Relaxed structures from a DFT study of AlCl3 adsorbed on bare CoSi2(111), ending in a Si-Co-Si trilayer

They can include metastable forms and reference structures, such as a clean host or a free molecule. Learned potentials proposed many of the starting structures, and made any amorphous part.

A slab (1 Al, 3 Cl, 27 Co and 54 Si atoms), relaxed in r2SCAN+rVV10 with the first 27 atoms held:
85
Lattice="11.2586 0 0 -5.6293 9.7502 0 0 0 29" pbc="T T F"
Si 0 0 5
Si 3.753 0 5
Si 7.506 0 5
Si -1.876 3.25 5
Si 1.876 3.25 5
Si 5.629 3.25 5
Si -3.753 6.5 5
Si 0 6.5 5
Si 3.753 6.5 5
Co 0 2.167 5.766
Co 3.753 2.167 5.766
Co 7.506 2.167 5.766
Co -1.876 5.417 5.766
Co 1.876 5.417 5.766
Co 5.629 5.417 5.766
Co -3.753 8.667 5.766
Co 0 8.667 5.766
Co 3.753 8.667 5.766
Si 1.876 1.083 6.532
Si 5.629 1.083 6.532
Si 9.382 1.083 6.532
Si 0 4.333 6.532
Si 3.753 4.333 6.532
Si 7.506 4.333 6.532
Si -1.876 7.583 6.532
Si 1.876 7.583 6.532
Si 5.629 7.583 6.532
Si -0.004 2.161 8.032
Si 3.744 2.155 8.049
Si 7.518 2.163 8.041
Si -1.865 5.41 8.038
Si 1.866 5.409 8.05
Si 5.638 5.417 8.049
Si -3.75 8.676 8.038
Si -0.008 8.659 8.043
Si 3.759 8.673 8.041
Co 1.872 1.088 8.841
Co 5.63 1.075 8.845
Co 9.383 1.079 8.845
Co 0.005 4.319 8.841
Co 7.522 4.332 8.841
Co -1.88 7.576 8.828
Co 1.874 7.582 8.844
Co 5.641 7.59 8.84
Co 3.747 4.325 8.861
Si 5.64 3.243 9.548
Si 3.756 6.507 9.544
Si 0.003 0.005 9.636
Si 7.514 0 9.627
Si -1.866 3.241 9.637
Si -3.746 6.499 9.625
Si -0.002 6.489 9.596
Si -1.883 9.746 9.597
Si 1.873 3.242 9.658
Si 1.865 1.078 11.129
Si 5.647 1.058 11.148
Si 9.382 1.074 11.129
Si -0.004 4.313 11.129
Si 7.54 4.336 11.13
Si -1.875 7.576 11.117
Si 1.872 7.597 11.147
Si 5.658 7.598 11.129
Si 3.732 4.311 11.174
Co 5.635 3.242 11.818
Co 3.757 6.498 11.812
Co 0.007 0.002 11.94
Co 3.748 0.001 11.879
Co -1.865 3.244 11.941
Co -3.735 6.503 11.926
Co 0.004 6.485 11.878
Co 1.875 9.741 11.935
Co 1.863 3.236 12.024
Si 5.647 5.421 12.474
Si 3.767 8.669 12.549
Si -0.024 2.146 12.582
Si 3.77 2.146 12.555
Si 7.52 2.168 12.55
Si -1.867 5.414 12.58
Si 1.874 5.436 12.55
Si -3.747 8.67 12.58
Si -0.017 8.652 12.56
Al 1.893 3.262 14.383
Cl 3.935 2.364 14.881
Cl 2.158 5.478 14.875
Cl 0.602 2.533 15.887

A slab (1 Al, 3 Cl, 27 Co and 54 Si atoms), relaxed in r2SCAN+rVV10 with the first 27 atoms held:
85
Lattice="11.2586 0 0 -5.6293 9.7502 0 0 0 29" pbc="T T F"
Si 0 0 5
Si 3.753 0 5
Si 7.506 0 5
Si -1.876 3.25 5
Si 1.876 3.25 5
Si 5.629 3.25 5
Si -3.753 6.5 5
Si 0 6.5 5
Si 3.753 6.5 5
Co 0 2.167 5.766
Co 3.753 2.167 5.766
Co 7.506 2.167 5.766
Co -1.876 5.417 5.766
Co 1.876 5.417 5.766
Co 5.629 5.417 5.766
Co -3.753 8.667 5.766
Co 0 8.667 5.766
Co 3.753 8.667 5.766
Si 1.876 1.083 6.532
Si 5.629 1.083 6.532
Si 9.382 1.083 6.532
Si 0 4.333 6.532
Si 3.753 4.333 6.532
Si 7.506 4.333 6.532
Si -1.876 7.583 6.532
Si 1.876 7.583 6.532
Si 5.629 7.583 6.532
Si 0.007 2.162 8.042
Si 3.757 2.164 8.047
Si 7.506 2.162 8.042
Si -1.873 5.418 8.042
Si 1.876 5.412 8.044
Si 5.638 5.412 8.044
Si -3.749 8.664 8.047
Si 0.004 8.664 8.047
Si 3.757 8.669 8.044
Co 1.887 1.077 8.839
Co 5.628 1.077 8.839
Co 9.387 1.085 8.839
Co 0 4.328 8.839
Co 3.758 4.332 8.843
Co 7.515 4.328 8.839
Co -1.872 7.587 8.839
Co 1.882 7.58 8.844
Co 5.633 7.58 8.843
Si -1.872 3.247 9.635
Si 1.882 3.244 9.6
Si 5.633 3.244 9.601
Si -3.746 6.499 9.602
Si 0.002 6.499 9.602
Si 3.758 6.497 9.627
Si -5.622 9.748 9.601
Si 1.878 9.748 9.602
Si -1.871 9.747 9.651
Si 1.89 1.075 11.134
Si 5.633 1.075 11.134
Si 9.39 1.084 11.131
Si 0.003 4.325 11.131
Si 3.762 4.344 11.139
Si 7.521 4.325 11.131
Si -1.868 7.583 11.134
Si 1.9 7.569 11.139
Si 5.624 7.569 11.139
Co -1.869 3.245 11.934
Co 1.891 3.24 11.888
Co 5.63 3.24 11.888
Co -3.744 6.504 11.889
Co 0.006 6.505 11.889
Co 3.761 6.495 11.932
Co -5.614 9.742 11.888
Co 1.875 9.742 11.889
Co -1.87 9.746 12.007
Si 0.008 2.162 12.557
Si 3.759 2.184 12.568
Si 7.507 2.161 12.557
Si -1.871 5.418 12.557
Si 1.872 5.409 12.567
Si 5.644 5.408 12.566
Si -3.765 8.653 12.568
Si 0.022 8.653 12.569
Si 3.757 8.674 12.567
Al -1.87 9.746 14.358
Cl 3.764 2.051 15.144
Cl -3.652 8.729 15.149
Cl -0.102 8.719 15.161

A slab (1 Al, 3 Cl, 27 Co and 54 Si atoms), relaxed in r2SCAN+rVV10 with the first 27 atoms held:
85
Lattice="11.2586 0 0 -5.6293 9.7502 0 0 0 29" pbc="T T F"
Si 0 0 5
Si 3.753 0 5
Si 7.506 0 5
Si -1.876 3.25 5
Si 1.876 3.25 5
Si 5.629 3.25 5
Si -3.753 6.5 5
Si 0 6.5 5
Si 3.753 6.5 5
Co 0 2.167 5.766
Co 3.753 2.167 5.766
Co 7.506 2.167 5.766
Co -1.876 5.417 5.766
Co 1.876 5.417 5.766
Co 5.629 5.417 5.766
Co -3.753 8.667 5.766
Co 0 8.667 5.766
Co 3.753 8.667 5.766
Si 1.876 1.083 6.532
Si 5.629 1.083 6.532
Si 9.382 1.083 6.532
Si 0 4.333 6.532
Si 3.753 4.333 6.532
Si 7.506 4.333 6.532
Si -1.876 7.583 6.532
Si 1.876 7.583 6.532
Si 5.629 7.583 6.532
Si 0.004 2.183 8.047
Si 3.759 2.158 8.028
Si 7.505 2.164 8.032
Si -1.859 5.412 8.041
Si 1.877 5.41 8.036
Si 5.632 5.405 8.044
Si -3.726 8.672 8.049
Si 0.002 8.663 8.034
Si 3.739 8.662 8.046
Co 1.883 1.097 8.844
Co 5.634 1.077 8.829
Co 9.381 1.085 8.833
Co 3.746 4.319 8.841
Co 7.516 4.328 8.83
Co 5.637 7.586 8.824
Co 0.017 4.347 8.884
Co -1.853 7.571 8.861
Co 1.858 7.566 8.866
Si 0.005 0.006 9.608
Si -1.868 3.249 9.636
Si 5.639 3.242 9.613
Si -3.746 6.495 9.621
Si 3.758 6.493 9.585
Si -1.871 9.749 9.633
Si 1.878 9.748 9.625
Si 1.881 3.249 9.676
Si -0.003 6.498 9.717
Si 1.887 1.104 11.134
Si 5.646 1.081 11.106
Si 9.375 1.079 11.123
Si 3.796 4.293 11.12
Si 7.511 4.317 11.115
Si 5.637 7.584 11.118
Si 0.03 4.342 11.177
Si -1.861 7.571 11.155
Si 1.869 7.578 11.155
Co 0.009 0.005 11.898
Co -1.849 3.244 11.935
Co 5.65 3.231 11.909
Co 3.761 6.482 11.865
Co 7.5 6.505 11.916
Co -1.889 9.748 11.925
Co 1.885 9.738 11.927
Co 1.898 3.259 12.066
Co -0.021 6.513 12.095
Si -0.013 2.136 12.583
Si 3.811 2.128 12.592
Si 7.519 2.164 12.609
Si -1.976 5.373 12.57
Si 1.961 5.411 12.573
Si 5.639 5.404 12.559
Si -3.769 8.669 12.574
Si 3.776 8.666 12.553
Si -0.014 8.774 12.567
Cl 0.779 6.134 14.293
Al 2.098 3.207 14.408
Cl 0.619 2.165 15.532
Cl 3.485 4.156 15.679

A slab (27 Co and 54 Si atoms), relaxed in r2SCAN+rVV10 with the first 27 atoms held:
81
Lattice="11.2586 0 0 -5.6293 9.7502 0 0 0 25" pbc="T T F"
Si 0 0 5
Si 3.753 0 5
Si 7.506 0 5
Si -1.876 3.25 5
Si 1.876 3.25 5
Si 5.629 3.25 5
Si -3.753 6.5 5
Si 0 6.5 5
Si 3.753 6.5 5
Co 0 2.167 5.766
Co 3.753 2.167 5.766
Co 7.506 2.167 5.766
Co -1.876 5.417 5.766
Co 1.876 5.417 5.766
Co 5.629 5.417 5.766
Co -3.753 8.667 5.766
Co 0 8.667 5.766
Co 3.753 8.667 5.766
Si 1.876 1.083 6.532
Si 5.629 1.083 6.532
Si 9.382 1.083 6.532
Si 0 4.333 6.532
Si 3.753 4.333 6.532
Si 7.506 4.333 6.532
Si -1.876 7.583 6.532
Si 1.876 7.583 6.532
Si 5.629 7.583 6.532
Si 0.006 2.164 8.041
Si 3.759 2.164 8.041
Si 7.512 2.164 8.041
Si -1.871 5.414 8.041
Si 1.882 5.414 8.041
Si 5.635 5.414 8.041
Si -3.747 8.664 8.041
Si 0.006 8.664 8.042
Si 3.759 8.664 8.041
Co 1.882 1.081 8.844
Co 5.635 1.081 8.844
Co 9.388 1.081 8.844
Co 0.005 4.331 8.844
Co 3.758 4.331 8.845
Co 7.511 4.331 8.844
Co -1.871 7.581 8.844
Co 1.882 7.581 8.844
Co 5.635 7.581 8.844
Si -1.872 3.248 9.635
Si 1.881 3.248 9.635
Si 5.634 3.248 9.636
Si -3.748 6.498 9.635
Si 0.006 6.498 9.635
Si 3.758 6.498 9.636
Si -5.624 9.748 9.635
Si -1.871 9.748 9.635
Si 1.882 9.748 9.635
Si 1.888 1.077 11.139
Si 5.64 1.077 11.139
Si 9.394 1.077 11.139
Si 0.01 4.327 11.139
Si 3.764 4.327 11.139
Si 7.517 4.327 11.139
Si -1.865 7.577 11.139
Si 1.888 7.577 11.139
Si 5.64 7.577 11.139
Co -1.867 3.245 11.93
Co 1.886 3.245 11.93
Co 5.639 3.245 11.931
Co -3.743 6.495 11.93
Co 0.01 6.495 11.93
Co 3.763 6.495 11.931
Co -5.62 9.745 11.93
Co -1.867 9.745 11.93
Co 1.887 9.745 11.93
Si 0.007 2.163 12.587
Si 3.759 2.163 12.587
Si 7.512 2.163 12.588
Si -1.87 5.413 12.587
Si 1.883 5.413 12.587
Si 5.636 5.414 12.588
Si -3.746 8.663 12.587
Si 0.007 8.664 12.587
Si 3.759 8.664 12.588

A slab (1 Al, 3 Cl, 27 Co and 54 Si atoms), relaxed in rev-vdW-DF2 with the first 27 atoms held:
85
Lattice="11.3464 0 0 -5.6732 9.8263 0 0 0 29.2262" pbc="T T F"
Si 0 0 5.039
Si 3.782 0 5.039
Si 7.564 0 5.039
Si -1.891 3.275 5.039
Si 1.891 3.275 5.039
Si 5.673 3.275 5.039
Si -3.782 6.551 5.039
Si 0 6.551 5.039
Si 3.782 6.551 5.039
Co 0 2.184 5.811
Co 3.782 2.184 5.811
Co 7.565 2.184 5.811
Co -1.891 5.459 5.811
Co 1.891 5.459 5.811
Co 5.673 5.459 5.811
Co -3.782 8.735 5.811
Co 0 8.735 5.811
Co 3.782 8.735 5.811
Si 1.891 1.091 6.583
Si 5.673 1.091 6.583
Si 9.455 1.091 6.583
Si 0 4.367 6.583
Si 3.782 4.367 6.583
Si 7.564 4.367 6.583
Si -1.891 7.642 6.583
Si 1.891 7.642 6.583
Si 5.673 7.642 6.583
Si -0.003 2.177 8.095
Si 3.774 2.171 8.112
Si 7.575 2.181 8.104
Si -1.877 5.451 8.101
Si 1.88 5.451 8.112
Si 5.68 5.458 8.112
Si -3.778 8.744 8.1
Si -0.01 8.725 8.104
Si 3.79 8.738 8.104
Co 1.885 1.098 8.915
Co 5.674 1.081 8.913
Co 9.457 1.087 8.917
Co 0.007 4.35 8.915
Co 3.773 4.357 8.927
Co 7.581 4.367 8.913
Co -1.896 7.634 8.901
Co 1.887 7.641 8.912
Co 5.687 7.648 8.913
Si 5.682 3.268 9.639
Si 3.785 6.554 9.637
Si 0.003 0.003 9.723
Si -1.882 3.267 9.724
Si -3.774 6.549 9.719
Si -0.002 6.539 9.686
Si -1.897 9.82 9.688
Si 1.899 9.825 9.713
Si 1.889 3.268 9.754
Si 1.881 1.089 11.226
Si 5.696 1.065 11.231
Si 9.452 1.079 11.221
Si 0.001 4.344 11.226
Si 7.596 4.369 11.225
Si -1.887 7.636 11.213
Si 1.889 7.659 11.231
Si 5.701 7.654 11.224
Si 3.765 4.346 11.257
Co 5.678 3.264 11.926
Co 3.784 6.547 11.924
Co 0.005 0.002 12.043
Co 3.78 0.003 11.988
Co -1.879 3.266 12.043
Co 0.009 6.535 11.985
Co -3.764 6.553 12.037
Co 1.892 9.817 12.039
Co 1.884 3.264 12.147
Si 5.685 5.46 12.628
Si -0.025 2.162 12.717
Si 3.809 2.164 12.685
Si 7.573 2.184 12.697
Si -1.88 5.455 12.718
Si 1.893 5.483 12.682
Si -3.775 8.738 12.718
Si -0.013 8.721 12.705
Si 3.793 8.733 12.697
Al 1.915 3.284 14.531
Cl 3.934 2.383 15.09
Cl 2.144 5.487 15.084
Cl 0.514 2.48 15.924

A slab (1 Al, 3 Cl, 27 Co and 54 Si atoms), relaxed in vdW-DF2 with the first 27 atoms held:
85
Lattice="11.6053 0 0 -5.8027 10.0505 0 0 0 29.8932" pbc="T T F"
Si 0 0 5.154
Si 3.869 0 5.154
Si 7.737 0 5.154
Si -1.934 3.35 5.154
Si 1.934 3.35 5.154
Si 5.802 3.35 5.154
Si -3.869 6.7 5.154
Si 0 6.7 5.154
Si 3.869 6.7 5.154
Co 0 2.234 5.944
Co 3.869 2.234 5.944
Co 7.737 2.234 5.944
Co -1.934 5.584 5.944
Co 1.934 5.584 5.944
Co 5.802 5.584 5.944
Co -3.869 8.934 5.944
Co 0 8.934 5.944
Co 3.869 8.934 5.944
Si 1.934 1.116 6.733
Si 5.802 1.116 6.733
Si 9.671 1.116 6.733
Si 0 4.466 6.733
Si 3.869 4.466 6.733
Si 7.737 4.466 6.733
Si -1.934 7.817 6.733
Si 1.934 7.817 6.733
Si 5.802 7.817 6.733
Si 0.002 2.217 8.273
Si 3.876 2.216 8.273
Si 7.742 2.226 8.282
Si -1.924 5.574 8.293
Si 1.938 5.569 8.293
Si 5.802 5.573 8.293
Si -0.007 8.935 8.285
Si 3.887 8.934 8.285
Si -3.863 8.967 8.28
Co 1.939 1.143 9.132
Co 5.807 1.109 9.118
Co 9.678 1.109 9.118
Co 0.017 4.441 9.137
Co 3.862 4.441 9.136
Co 7.743 4.46 9.127
Co -1.946 7.824 9.111
Co 1.94 7.814 9.116
Co 5.827 7.824 9.113
Si 7.743 0.005 9.943
Si 5.811 3.338 9.949
Si -0.003 6.698 9.857
Si 3.882 6.698 9.859
Si 0.014 0.006 9.964
Si 3.865 0.005 9.962
Si 9.674 3.337 9.952
Si 1.94 3.351 10.044
Si -3.862 6.695 9.953
Si 1.944 1.139 11.503
Si 5.83 1.093 11.483
Si 9.668 1.092 11.482
Si 0.014 4.427 11.519
Si 3.876 4.427 11.516
Si 7.747 4.452 11.505
Si -1.942 7.83 11.488
Si 1.946 7.842 11.507
Si 5.833 7.829 11.49
Co 0.006 6.689 12.185
Co 3.88 6.688 12.187
Co 0.02 0.011 12.326
Co 3.866 0.011 12.324
Co 5.804 3.322 12.307
Co 9.686 3.321 12.311
Co -3.858 6.702 12.31
Co 1.945 10.041 12.312
Co 1.944 3.357 12.536
Si -0.008 2.217 13.048
Si 3.888 2.217 13.047
Si -1.939 5.573 12.995
Si 1.94 5.623 12.972
Si 5.815 5.575 12.994
Si -0.009 8.938 13.014
Si 3.889 8.936 13.017
Si 7.74 2.233 13.063
Si -3.864 8.928 13.058
Al 1.947 3.518 15.051
Cl 1.922 5.865 15.371
Cl 0.178 2.858 16.13
Cl 3.733 2.9 16.128

A slab (27 Co and 54 Si atoms), relaxed in vdW-DF2 with the first 27 atoms held:
81
Lattice="11.6053 0 0 -5.8027 10.0505 0 0 0 29.8932" pbc="T T F"
Si 0 0 5.154
Si 3.869 0 5.154
Si 7.737 0 5.154
Si -1.934 3.35 5.154
Si 1.934 3.35 5.154
Si 5.802 3.35 5.154
Si -3.869 6.7 5.154
Si 0 6.7 5.154
Si 3.869 6.7 5.154
Co 0 2.234 5.944
Co 3.869 2.234 5.944
Co 7.737 2.234 5.944
Co -1.934 5.584 5.944
Co 1.934 5.584 5.944
Co 5.802 5.584 5.944
Co -3.869 8.934 5.944
Co 0 8.934 5.944
Co 3.869 8.934 5.944
Si 1.934 1.116 6.733
Si 5.802 1.116 6.733
Si 9.671 1.116 6.733
Si 0 4.466 6.733
Si 3.869 4.466 6.733
Si 7.737 4.466 6.733
Si -1.934 7.817 6.733
Si 1.934 7.817 6.733
Si 5.802 7.817 6.733
Si 0.003 2.229 8.281
Si 3.873 2.229 8.281
Si 7.741 2.228 8.281
Si -1.93 5.579 8.281
Si 1.938 5.577 8.281
Si 5.807 5.58 8.281
Si -3.865 8.93 8.281
Si 0.003 8.928 8.281
Si 3.871 8.929 8.281
Co 1.938 1.113 9.125
Co 5.806 1.111 9.125
Co 9.674 1.111 9.125
Co 0.003 4.462 9.125
Co 3.872 4.462 9.125
Co 7.74 4.462 9.125
Co -1.932 7.813 9.125
Co 1.937 7.811 9.125
Co 5.806 7.813 9.125
Si -1.931 3.345 9.968
Si 1.938 3.347 9.968
Si 5.806 3.345 9.967
Si -3.866 6.695 9.967
Si 0.002 6.696 9.968
Si 3.871 6.695 9.968
Si -5.8 10.046 9.968
Si -1.931 10.046 9.968
Si 1.937 10.044 9.967
Si 1.943 1.108 11.502
Si 5.812 1.108 11.5
Si 9.68 1.108 11.501
Si 0.009 4.458 11.501
Si 3.878 4.458 11.501
Si 7.746 4.459 11.5
Si -1.925 7.809 11.5
Si 1.943 7.808 11.5
Si 5.812 7.809 11.501
Co -1.927 3.343 12.324
Co 1.942 3.342 12.325
Co 5.811 3.343 12.323
Co -3.861 6.693 12.323
Co 0.008 6.692 12.324
Co 3.876 6.692 12.323
Co -5.796 10.044 12.324
Co -1.927 10.043 12.324
Co 1.941 10.043 12.322
Si 0.003 2.23 13.053
Si 3.872 2.229 13.053
Si 7.74 2.228 13.052
Si -1.932 5.578 13.052
Si 1.937 5.578 13.053
Si 5.807 5.579 13.052
Si -3.866 8.928 13.052
Si 0.002 8.929 13.053
Si 3.871 8.929 13.053
